Relaxed structures from a DFT study of a Si dangling bond (backed by three Si, a centre of the Pb family) near the interface of SiO2 on Si(111) (model 2)

They can include metastable forms and reference structures, such as a clean host or a free molecule. Learned potentials proposed many of the starting structures, and made any amorphous part.

A periodic cell (H3O84Si183, charge -1), relaxed in r2SCAN:
270
Lattice="11.5491 0 0 0 13.3358 0 0.6041 -0.0856 30.1759" pbc="T T T"
Si 4.114 13.332 0.736
Si 2.171 3.24 0.788
Si 3.999 6.66 0.822
Si 5.967 9.883 0.835
Si 0.043 0.009 0.852
Si 9.828 3.309 0.915
Si 0.188 6.854 0.882
Si 6.017 3.292 0.974
Si 7.86 6.613 1.005
Si 9.937 9.929 1.048
Si 2 9.964 0.958
Si 7.827 0.006 1.13
Si 2.064 5.521 1.514
Si 2.086 12.259 1.463
Si 0.212 2.209 1.647
Si 9.855 5.566 1.623
Si 3.993 8.87 1.624
Si 4.072 2.173 1.668
Si 5.905 5.527 1.691
Si 7.913 8.856 1.692
Si 5.911 12.123 1.681
Si 7.922 2.238 1.837
Si 9.775 12.173 1.754
Si 0.215 8.883 2.054
Si 2.09 5.518 3.935
Si 2.099 12.224 3.903
Si 0.198 2.2 4.019
Si 4.039 2.178 4.029
Si 5.926 5.536 4.043
Si 9.83 5.543 4.007
Si 4.02 8.871 4.004
Si 5.921 12.163 4.04
Si 7.891 8.874 4.053
Si 9.796 12.191 4.094
Si 7.89 2.217 4.152
Si 0.194 8.864 4.32
Si 2.109 1.071 4.807
Si 5.948 1.061 4.837
Si 0.188 4.42 4.809
Si 4.002 4.413 4.801
Si 7.881 4.461 4.84
Si 5.944 7.765 4.814
Si 3.981 11.092 4.801
Si 7.859 11.085 4.848
Si 9.826 1.088 4.856
Si 2.147 7.708 4.855
Si 9.776 7.732 4.895
Si 0.205 11.14 4.864
Si 2.111 1.068 7.18
Si 5.949 1.068 7.193
Si 9.818 1.082 7.21
Si 0.192 4.413 7.175
Si 4.018 4.415 7.173
Si 7.881 4.442 7.197
Si 2.134 7.728 7.204
Si 9.785 7.738 7.238
Si 5.948 7.761 7.18
Si 0.198 11.12 7.21
Si 4.012 11.093 7.168
Si 7.873 11.087 7.196
Si 0.188 -0.015 8.019
Si 2.107 3.289 7.972
Si 5.951 3.302 7.954
Si 9.804 3.312 7.969
Si 0.187 6.633 7.971
Si 4.043 6.631 7.995
Si 7.852 6.649 8.016
Si 2.106 9.97 7.964
Si 5.939 9.984 7.964
Si 9.809 9.986 7.965
Si 4.028 13.301 8.002
Si 7.877 13.306 7.986
Si 2.117 3.28 10.336
Si 5.958 3.299 10.32
Si 9.806 3.301 10.327
Si 4.032 6.644 10.347
Si 11.738 6.631 10.324
Si 2.114 9.983 10.315
Si 5.959 9.989 10.323
Si 9.813 9.986 10.324
Si 7.873 13.303 10.346
Si 11.731 -0.028 10.37
Si 7.855 6.644 10.367
Si 4.043 13.303 10.373
Si 7.88 2.187 11.127
Si 11.725 2.191 11.136
Si 2.109 5.504 11.103
Si 5.928 5.511 11.134
Si 9.799 5.528 11.09
Si 4.035 8.889 11.108
Si 7.884 8.883 11.114
Si 11.741 8.866 11.088
Si 2.108 12.194 11.143
Si 9.792 12.2 11.145
Si 4.049 2.194 11.158
Si 5.962 12.186 11.181
Si 9.787 5.517 13.432
Si 11.761 8.869 13.434
Si 4.081 2.2 13.532
Si 7.881 2.189 13.49
Si 11.725 2.181 13.493
Si 2.121 5.479 13.452
Si 5.905 5.502 13.481
Si 4.041 8.921 13.46
Si 7.901 8.879 13.471
Si 2.106 12.204 13.504
Si 9.782 12.204 13.511
Si 5.975 12.189 13.567
Si 2.147 7.72 14.148
Si 7.851 4.425 14.224
Si 11.707 4.411 14.211
Si 9.84 7.744 14.179
Si 5.948 7.755 14.164
Si 2.13 1.101 14.254
Si 9.797 1.089 14.332
Si 11.71 11.089 14.25
Si 5.994 1.069 14.369
Si 4.002 4.403 14.394
Si 4.012 11.131 14.368
Si 7.902 11.062 14.382
Si 11.674 4.387 16.548
Si 2.214 7.683 16.467
Si 9.9 7.707 16.51
Si 5.967 7.773 16.483
Si 2.146 1.115 16.604
Si 7.706 4.394 16.551
Si 11.701 11.081 16.603
Si 9.792 1.092 16.724
Si 6.065 1.186 16.747
Si 4.084 4.321 16.804
Si 7.943 11.011 16.787
Si 3.993 11.19 16.775
Si 7.908 6.653 17.172
Si 9.657 3.399 17.349
Si 11.845 6.597 17.262
Si 2.044 9.878 17.259
Si 11.784 -0.003 17.368
Si 1.992 3.309 17.445
Si 4.13 6.618 17.387
Si 5.911 9.959 17.356
Si 4.101 0.181 17.539
Si 9.9 9.828 17.512
Si 7.916 13.231 17.586
Si 6 3.319 17.795
O 7.901 6.808 18.806
O 1.691 9.525 18.848
O 11.889 0.068 19.019
O 9.47 3.643 18.981
O 4.273 6.856 19.03
O 4.147 0.629 19.147
O 1.639 3.216 19.071
Si 0.552 6.657 19.59
Si 5.569 9.777 19.646
Si 10.174 9.116 19.806
Si 8.24 -0.032 19.968
O 3.993 9.827 20.013
O 2.122 11.731 20.022
Si 7.604 7.618 20.145
O 10.996 7.737 20.077
O 9.085 1.312 20.155
O 1.984 7.165 20.185
O 6.191 8.39 20.209
Si 2.415 10.146 20.16
O 11.867 5.188 20.269
Si 1.168 12.992 20.336
Si 9.537 2.826 20.368
Si 0.835 3.644 20.408
Si 3.508 6.702 20.44
O 8.693 8.792 20.392
O 6.272 10.999 20.448
Si 3.802 0.699 20.73
O 9.107 12.125 20.709
O 11.097 2.75 20.782
O 10.867 10.244 20.754
O 6.882 0.112 20.872
O 2.189 0.78 20.883
O 3.559 5.144 20.863
O 7.589 6.463 21.261
H 1.924 9.621 21.428
Si 5.95 12.244 21.418
O 4.396 12.669 21.377
O 8.592 3.47 21.509
Si 10.414 11.603 21.503
O 11.631 12.665 21.476
O 4.452 1.891 21.62
O 1.817 3.423 21.681
O 4.09 7.477 21.74
Si 2.852 4.54 22.185
O 1.894 5.699 22.846
Si 7.589 6.473 22.859
Si 4.886 2.555 23.039
O 6.503 2.721 23.048
Si 7.939 3.471 22.986
O 5.076 9.504 23.011
O 6.264 11.882 22.957
O 4.019 3.946 23.143
Si 4.825 7.906 23.1
O 10.195 11.307 23.075
O 8.928 7.252 23.299
O 7.638 4.985 23.447
O 6.237 7.178 23.375
O 11.048 4.577 23.649
Si 0.691 5.657 23.922
Si 5.92 10.595 23.856
O 9.054 2.871 24.027
O 11.459 7.086 24.149
O 7.342 9.944 24.253
O 4.504 1.712 24.374
O 3.92 7.563 24.411
Si 10.47 3.401 24.629
Si 9.902 7.409 24.561
Si 10.674 11.586 24.592
O 11.606 2.262 24.687
O 11.337 13.047 24.767
O 11.799 10.531 25.117
O 5.019 11.041 25.121
O 1.465 5.132 25.249
O 9.61 8.874 25.162
O 2.245 0.785 25.262
Si 0.63 0.942 25.409
Si 8.455 9.978 25.409
O 9.297 11.372 25.46
Si 3.694 1.379 25.735
O 9.434 6.387 25.723
Si 3.917 7.536 26.028
O 10.258 3.976 26.152
O 2.594 10.761 26.209
Si 4.177 10.525 26.405
O 2.42 7.197 26.544
Si 1.029 10.547 26.537
O 4.612 0.381 26.634
O 4.906 6.422 26.649
O 4.413 8.947 26.624
O 3.424 2.671 26.68
Si 1.59 5.821 26.701
Si 10.179 5.458 26.805
O 7.577 9.739 26.754
O 11.884 1.029 26.999
O 11.624 6.071 27.177
O 0.739 9.198 27.403
O 12.04 11.781 27.423
O 6.968 12.774 27.566
O 2.342 4.837 27.717
O 4.733 11.339 27.682
O 9.739 13.083 27.655
Si 5.341 12.839 27.789
Si 11.34 13.151 27.915
Si 3.402 3.643 27.962
Si 5.312 5.875 28.115
O 4.877 4.309 28.17
O 9.352 5.512 28.194
O 6.893 6.09 28.285
Si 7.874 9.588 28.334
Si 8.386 12.552 28.353
O 8.647 8.153 28.456
O 8.642 10.974 28.723
Si 8.317 6.593 28.874
H 9.847 3.74 28.984
Si 0.787 8.952 29.003
O 4.966 0.051 29.271
O 2.933 2.908 29.325
O 4.577 6.655 29.335
O 6.598 9.56 29.348
O 11.801 0.044 29.434
O 10.401 3.096 29.443
O 0.786 7.382 29.489
O 2.17 9.647 29.539
O 11.022 9.689 29.637
O 8.265 0.101 29.684
H 6.735 3.163 29.666

A periodic cell (H3O84Si183, net moment 1 μB), relaxed in r2SCAN:
270
Lattice="11.5491 0 0 0 13.3358 0 0.6041 -0.0856 30.1759" pbc="T T T"
Si 4.115 -0.003 0.739
Si 2.172 3.238 0.79
Si 3.999 6.659 0.823
Si 5.967 9.883 0.838
Si 0.045 0.009 0.856
Si 9.829 3.308 0.916
Si 0.188 6.852 0.885
Si 6.018 3.291 0.975
Si 7.86 6.612 1.007
Si 2.001 9.963 0.959
Si 7.828 0.005 1.132
Si 9.938 9.927 1.052
Si 2.065 5.519 1.515
Si 2.088 12.259 1.464
Si 0.213 2.209 1.649
Si 9.855 5.565 1.623
Si 3.994 8.869 1.623
Si 4.074 2.174 1.669
Si 5.905 5.526 1.691
Si 7.913 8.855 1.693
Si 5.912 12.122 1.682
Si 7.923 2.237 1.836
Si 9.775 12.172 1.755
Si 0.216 8.883 2.056
Si 2.091 5.518 3.935
Si 2.1 12.224 3.902
Si 0.199 2.201 4.019
Si 4.04 2.179 4.029
Si 5.927 5.536 4.043
Si 9.831 5.542 4.007
Si 4.021 8.872 4.002
Si 5.922 12.164 4.04
Si 7.892 8.874 4.053
Si 9.797 12.191 4.094
Si 7.891 2.218 4.151
Si 0.195 8.864 4.321
Si 2.11 1.071 4.804
Si 5.95 1.062 4.835
Si 0.189 4.42 4.807
Si 4.003 4.413 4.8
Si 7.882 4.461 4.838
Si 5.944 7.765 4.811
Si 3.982 11.092 4.799
Si 7.86 11.086 4.847
Si 9.827 1.089 4.853
Si 2.149 7.708 4.852
Si 9.777 7.732 4.892
Si 0.206 11.141 4.862
Si 2.112 1.069 7.177
Si 5.95 1.069 7.191
Si 9.819 1.083 7.206
Si 0.193 4.415 7.173
Si 4.02 4.417 7.171
Si 7.882 4.443 7.195
Si 2.136 7.73 7.2
Si 9.786 7.74 7.234
Si 5.949 7.762 7.177
Si 0.199 11.121 7.208
Si 4.013 11.094 7.166
Si 7.874 11.088 7.193
Si 0.189 -0.013 8.015
Si 2.108 3.289 7.968
Si 5.952 3.304 7.951
Si 9.806 3.312 7.964
Si 0.189 6.635 7.964
Si 4.043 6.632 7.991
Si 7.853 6.65 8.011
Si 2.107 9.971 7.96
Si 5.941 9.986 7.959
Si 9.81 9.987 7.962
Si 4.029 13.303 7.997
Si 7.878 13.308 7.981
Si 2.117 3.281 10.331
Si 5.959 3.301 10.318
Si 9.809 3.302 10.322
Si 4.032 6.649 10.343
Si 11.741 6.638 10.315
Si 2.114 9.985 10.311
Si 5.959 9.988 10.317
Si 9.815 9.987 10.32
Si 7.875 13.302 10.341
Si 11.732 -0.027 10.365
Si 7.858 6.648 10.361
Si 4.042 13.304 10.368
Si 7.882 2.187 11.117
Si 11.727 2.192 11.131
Si 2.109 5.506 11.093
Si 5.929 5.515 11.125
Si 9.803 5.531 11.076
Si 4.034 8.893 11.105
Si 7.885 8.885 11.11
Si 11.742 8.87 11.085
Si 2.109 12.195 11.139
Si 9.794 12.201 11.14
Si 4.05 2.195 11.151
Si 5.962 12.185 11.17
Si 2.108 5.492 13.44
Si 9.803 5.529 13.414
Si 11.761 8.874 13.431
Si 4.074 2.196 13.527
Si 7.891 2.185 13.481
Si 11.726 2.181 13.487
Si 5.906 5.517 13.473
Si 4.04 8.925 13.457
Si 7.904 8.881 13.466
Si 2.106 12.203 13.5
Si 9.784 12.202 13.505
Si 5.975 12.172 13.554
Si 2.146 7.727 14.149
Si 7.862 4.432 14.174
Si 11.706 4.407 14.211
Si 5.949 7.766 14.165
Si 9.842 7.75 14.181
Si 2.126 1.097 14.253
Si 5.997 1.06 14.332
Si 9.803 1.085 14.327
Si 11.711 11.091 14.253
Si 3.998 4.409 14.353
Si 4.009 11.133 14.372
Si 7.906 11.061 14.38
Si 11.67 4.397 16.55
Si 7.817 4.462 16.501
Si 2.199 7.694 16.468
Si 9.912 7.721 16.512
Si 5.963 7.789 16.484
Si 2.14 1.108 16.603
Si 11.699 11.084 16.605
Si 6.065 1.049 16.715
Si 9.796 1.085 16.717
Si 3.971 4.388 16.765
Si 7.947 10.995 16.784
Si 3.987 11.179 16.781
Si 7.911 6.704 17.187
Si 5.97 3.306 17.326
Si 11.842 6.6 17.279
Si 2.034 9.883 17.274
Si 11.782 -0.008 17.38
Si 9.681 3.379 17.368
Si 4.119 6.662 17.402
Si 5.91 9.966 17.374
Si 1.955 3.287 17.456
Si 9.906 9.833 17.527
Si 4.072 0.16 17.562
Si 7.951 13.204 17.607
O 7.892 6.801 18.819
O 1.687 9.522 18.86
O 11.882 0.076 19.027
O 9.433 3.631 18.988
O 4.268 6.851 19.044
O 1.635 3.213 19.081
O 4.161 0.662 19.151
Si 0.55 6.657 19.607
Si 5.568 9.778 19.663
Si 10.173 9.116 19.822
Si 8.245 -0.044 19.994
O 3.99 9.83 20.015
O 2.122 11.737 20.008
O 10.989 7.734 20.085
O 9.081 1.308 20.155
O 1.981 7.166 20.195
Si 7.601 7.616 20.162
O 6.186 8.385 20.213
Si 2.413 10.152 20.169
O 11.861 5.184 20.272
Si 1.167 12.993 20.342
Si 9.53 2.821 20.383
Si 0.833 3.644 20.424
O 8.687 8.795 20.394
Si 3.504 6.702 20.46
O 6.275 10.998 20.459
Si 3.803 0.705 20.74
O 9.112 12.118 20.727
O 11.092 2.749 20.779
O 10.871 10.241 20.762
O 6.878 0.11 20.875
O 2.19 0.784 20.878
O 3.557 5.14 20.869
O 7.587 6.458 21.271
H 1.923 9.638 21.441
Si 5.946 12.242 21.431
O 4.392 12.667 21.367
O 8.578 3.463 21.514
Si 10.421 11.597 21.522
O 11.635 12.661 21.483
O 4.459 1.896 21.623
O 1.818 3.42 21.688
O 4.089 7.479 21.751
Si 2.852 4.54 22.198
O 1.891 5.699 22.847
Si 7.589 6.473 22.874
Si 7.939 3.469 23.003
O 5.08 9.507 23.013
O 6.254 11.889 22.968
Si 4.887 2.553 23.054
O 6.503 2.718 23.054
O 4.021 3.944 23.15
Si 4.825 7.91 23.116
O 10.2 11.301 23.088
O 8.93 7.253 23.303
O 6.236 7.177 23.381
O 7.638 4.983 23.456
O 11.051 4.575 23.652
Si 0.69 5.66 23.931
Si 5.919 10.596 23.869
O 9.061 2.868 24.028
O 11.459 7.088 24.148
O 7.346 9.95 24.253
O 4.5 1.703 24.377
O 3.918 7.568 24.421
Si 10.477 3.4 24.636
Si 9.903 7.41 24.568
Si 10.676 11.585 24.609
O 11.612 2.261 24.688
O 11.336 13.048 24.77
O 11.802 10.53 25.125
O 5.018 11.037 25.131
O 9.61 8.875 25.165
O 2.246 0.779 25.265
O 1.469 5.136 25.253
Si 0.631 0.941 25.416
Si 8.454 9.979 25.416
O 9.296 11.372 25.469
Si 3.692 1.372 25.744
O 9.436 6.384 25.724
Si 3.917 7.536 26.041
O 10.26 3.975 26.156
O 2.597 10.757 26.218
Si 4.178 10.522 26.419
Si 1.031 10.546 26.547
O 4.613 0.376 26.638
O 2.42 7.198 26.554
O 4.417 8.945 26.636
O 3.423 2.668 26.682
Si 1.592 5.821 26.709
O 4.906 6.417 26.651
Si 10.179 5.457 26.81
O 7.573 9.736 26.756
O 11.884 1.03 27.004
O 11.624 6.071 27.179
O 0.738 9.196 27.408
O 12.042 11.782 27.428
O 6.97 12.774 27.568
O 2.342 4.833 27.722
O 4.735 11.338 27.693
O 9.741 13.083 27.659
Si 5.344 12.838 27.796
Si 11.341 13.152 27.92
Si 3.402 3.64 27.966
Si 5.313 5.871 28.118
O 4.878 4.304 28.173
O 9.352 5.511 28.198
O 6.893 6.088 28.288
Si 7.873 9.586 28.338
Si 8.387 12.55 28.355
O 8.647 8.151 28.458
O 8.643 10.972 28.724
Si 8.316 6.592 28.877
H 9.841 3.726 28.984
Si 0.786 8.949 29.007
O 4.969 0.054 29.276
O 2.933 2.904 29.329
O 4.577 6.651 29.337
O 11.803 0.045 29.439
O 10.406 3.092 29.445
O 6.598 9.559 29.352
O 0.786 7.379 29.494
O 2.17 9.645 29.542
O 11.022 9.686 29.642
O 8.265 0.099 29.688
H 6.735 3.162 29.667

A periodic cell (H3O84Si183, charge +1), relaxed in r2SCAN:
270
Lattice="11.5491 0 0 0 13.3358 0 0.6041 -0.0856 30.1759" pbc="T T T"
Si 4.117 -0.003 0.742
Si 2.173 3.237 0.792
Si 4 6.659 0.824
Si 5.968 9.882 0.841
Si 0.046 0.008 0.858
Si 9.83 3.307 0.916
Si 0.188 6.851 0.888
Si 6.019 3.292 0.977
Si 7.861 6.612 1.009
Si 2.001 9.963 0.961
Si 7.829 0.005 1.133
Si 9.938 9.927 1.055
Si 2.066 5.519 1.514
Si 2.089 12.259 1.463
Si 0.214 2.209 1.65
Si 9.855 5.564 1.621
Si 3.994 8.869 1.624
Si 4.075 2.174 1.669
Si 5.906 5.527 1.691
Si 7.915 8.854 1.696
Si 5.913 12.121 1.684
Si 7.924 2.237 1.835
Si 9.776 12.172 1.756
Si 0.218 8.882 2.058
Si 2.092 5.519 3.933
Si 2.101 12.225 3.901
Si 0.199 2.201 4.019
Si 4.041 2.18 4.029
Si 5.928 5.538 4.043
Si 9.832 5.543 4.005
Si 4.022 8.872 4.003
Si 5.923 12.164 4.04
Si 7.893 8.874 4.055
Si 9.797 12.192 4.094
Si 7.892 2.218 4.15
Si 0.197 8.865 4.322
Si 2.111 1.072 4.801
Si 5.951 1.062 4.832
Si 0.19 4.422 4.803
Si 4.004 4.415 4.797
Si 7.883 4.462 4.834
Si 5.945 7.767 4.812
Si 3.983 11.093 4.797
Si 7.861 11.086 4.845
Si 9.828 1.089 4.851
Si 2.148 7.708 4.851
Si 9.78 7.732 4.891
Si 0.207 11.142 4.86
Si 2.113 1.07 7.174
Si 5.951 1.07 7.187
Si 9.82 1.084 7.204
Si 0.193 4.417 7.168
Si 4.02 4.419 7.168
Si 7.883 4.445 7.191
Si 2.135 7.732 7.2
Si 9.789 7.741 7.234
Si 5.949 7.766 7.178
Si 0.2 11.123 7.205
Si 4.013 11.095 7.163
Si 7.875 11.089 7.191
Si 5.953 3.305 7.944
Si 0.19 -0.012 8.011
Si 2.108 3.292 7.96
Si 9.807 3.314 7.957
Si 0.19 6.634 7.966
Si 4.043 6.635 7.987
Si 7.855 6.652 8.004
Si 2.107 9.973 7.957
Si 5.942 9.991 7.96
Si 9.812 9.989 7.958
Si 4.03 13.303 7.991
Si 7.879 13.308 7.975
Si 2.115 3.285 10.323
Si 5.96 3.304 10.311
Si 9.812 3.305 10.315
Si 11.743 6.641 10.322
Si 4.031 6.656 10.339
Si 2.114 9.988 10.307
Si 5.96 9.992 10.32
Si 9.817 9.989 10.315
Si 7.877 13.3 10.335
Si 11.733 -0.026 10.361
Si 7.861 6.654 10.353
Si 4.04 13.302 10.361
Si 4.048 2.195 11.131
Si 7.885 2.188 11.1
Si 11.727 2.193 11.124
Si 2.115 5.505 11.092
Si 5.932 5.521 11.106
Si 9.799 5.531 11.072
Si 4.033 8.899 11.104
Si 7.887 8.89 11.107
Si 11.744 8.874 11.085
Si 2.108 12.196 11.136
Si 9.796 12.201 11.136
Si 5.962 12.195 11.17
Si 2.1 5.506 13.444
Si 9.816 5.541 13.416
Si 11.762 8.88 13.43
Si 4.062 2.193 13.506
Si 7.905 2.182 13.464
Si 11.728 2.184 13.479
Si 5.911 5.536 13.455
Si 4.04 8.933 13.455
Si 7.906 8.885 13.462
Si 2.105 12.203 13.495
Si 9.786 12.2 13.499
Si 5.973 12.165 13.561
Si 7.86 4.431 14.132
Si 2.122 1.095 14.25
Si 11.706 4.405 14.217
Si 2.147 7.739 14.157
Si 5.949 7.778 14.164
Si 9.843 7.76 14.186
Si 5.996 1.078 14.298
Si 9.81 1.081 14.322
Si 4.012 4.409 14.313
Si 11.711 11.095 14.257
Si 4.003 11.138 14.381
Si 7.911 11.062 14.383
Si 7.856 4.489 16.483
Si 2.191 7.698 16.474
Si 9.916 7.726 16.517
Si 5.959 7.805 16.483
Si 2.133 1.099 16.599
Si 11.662 4.403 16.555
Si 11.696 11.08 16.609
Si 6.065 0.988 16.714
Si 9.8 1.078 16.71
Si 3.924 4.414 16.756
Si 7.949 10.988 16.783
Si 3.982 11.175 16.79
Si 5.942 3.29 16.97
Si 7.904 6.733 17.194
Si 11.84 6.602 17.296
Si 2.028 9.883 17.291
Si 11.78 -0.017 17.39
Si 9.687 3.359 17.378
Si 4.122 6.688 17.411
Si 5.91 9.975 17.389
Si 1.93 3.266 17.462
Si 9.906 9.834 17.542
Si 4.05 0.153 17.578
Si 7.976 13.191 17.618
O 7.883 6.789 18.824
O 1.681 9.519 18.872
O 11.879 0.082 19.032
O 9.407 3.624 18.986
O 4.263 6.837 19.049
O 1.641 3.215 19.085
O 4.168 0.683 19.151
Si 0.549 6.657 19.623
Si 5.567 9.775 19.678
Si 10.17 9.114 19.838
Si 8.247 -0.049 20.012
O 3.987 9.829 20.012
O 2.12 11.74 19.997
O 10.983 7.73 20.094
O 9.073 1.309 20.152
O 1.981 7.167 20.201
Si 7.597 7.608 20.172
O 6.181 8.375 20.208
Si 2.411 10.156 20.178
O 11.86 5.18 20.273
Si 1.167 12.993 20.346
Si 9.524 2.821 20.391
Si 0.834 3.643 20.432
O 8.68 8.791 20.391
Si 3.502 6.699 20.475
O 6.279 10.991 20.47
Si 3.804 0.709 20.747
O 9.116 12.116 20.735
O 11.09 2.745 20.763
O 10.869 10.239 20.773
O 6.873 0.105 20.874
O 2.191 0.787 20.872
O 3.553 5.135 20.874
O 7.586 6.451 21.277
Si 5.942 12.237 21.44
O 4.388 12.661 21.352
O 8.576 3.464 21.519
H 1.925 9.65 21.455
Si 10.424 11.595 21.539
O 11.638 12.658 21.485
O 4.463 1.894 21.628
O 1.818 3.414 21.692
O 4.092 7.48 21.757
Si 2.85 4.536 22.21
O 1.888 5.696 22.847
Si 7.591 6.471 22.884
Si 7.941 3.467 23.015
O 5.083 9.508 23.013
O 6.243 11.893 22.976
Si 4.889 2.55 23.066
O 6.505 2.715 23.055
Si 4.826 7.913 23.127
O 10.2 11.301 23.099
O 4.022 3.941 23.154
O 8.932 7.251 23.303
O 6.237 7.177 23.383
O 7.637 4.981 23.463
O 11.053 4.573 23.654
Si 0.69 5.66 23.938
Si 5.917 10.596 23.879
O 9.066 2.864 24.03
O 11.459 7.089 24.148
O 7.348 9.956 24.255
O 4.502 1.698 24.383
O 3.918 7.57 24.427
Si 10.481 3.398 24.643
Si 9.904 7.411 24.573
Si 10.677 11.585 24.623
O 11.616 2.26 24.691
O 11.336 13.049 24.774
O 11.803 10.529 25.131
O 5.015 11.033 25.138
O 9.608 8.875 25.166
O 2.248 0.776 25.267
O 1.473 5.137 25.256
Si 0.633 0.94 25.422
Si 8.454 9.979 25.422
O 9.296 11.372 25.478
O 9.437 6.381 25.725
Si 3.692 1.368 25.752
Si 3.917 7.535 26.049
O 10.261 3.974 26.16
O 2.597 10.755 26.227
Si 4.177 10.519 26.43
O 4.614 0.372 26.642
O 2.42 7.197 26.559
O 4.419 8.943 26.645
Si 1.032 10.544 26.554
O 3.424 2.667 26.685
Si 1.593 5.82 26.715
O 4.906 6.413 26.653
Si 10.18 5.457 26.815
O 7.57 9.733 26.759
O 11.887 1.03 27.009
O 11.625 6.071 27.181
O 0.736 9.194 27.412
O 12.041 11.782 27.432
O 6.971 12.773 27.57
O 2.342 4.831 27.726
O 4.738 11.336 27.702
O 9.742 13.085 27.663
Si 5.346 12.836 27.801
Si 11.342 13.152 27.925
Si 3.403 3.638 27.969
Si 5.314 5.868 28.12
O 4.879 4.302 28.177
O 9.352 5.511 28.201
O 6.893 6.087 28.291
Si 7.873 9.586 28.34
Si 8.389 12.55 28.357
O 8.648 8.151 28.461
O 8.645 10.971 28.724
Si 8.316 6.592 28.878
H 9.84 3.714 28.981
Si 0.786 8.947 29.011
O 4.972 0.054 29.281
O 2.934 2.902 29.332
O 4.577 6.65 29.339
O 11.804 0.045 29.443
O 10.409 3.088 29.447
O 6.601 9.558 29.357
O 0.787 7.377 29.497
O 2.17 9.643 29.545
O 11.022 9.684 29.647
O 8.265 0.097 29.691
H 6.736 3.164 29.669
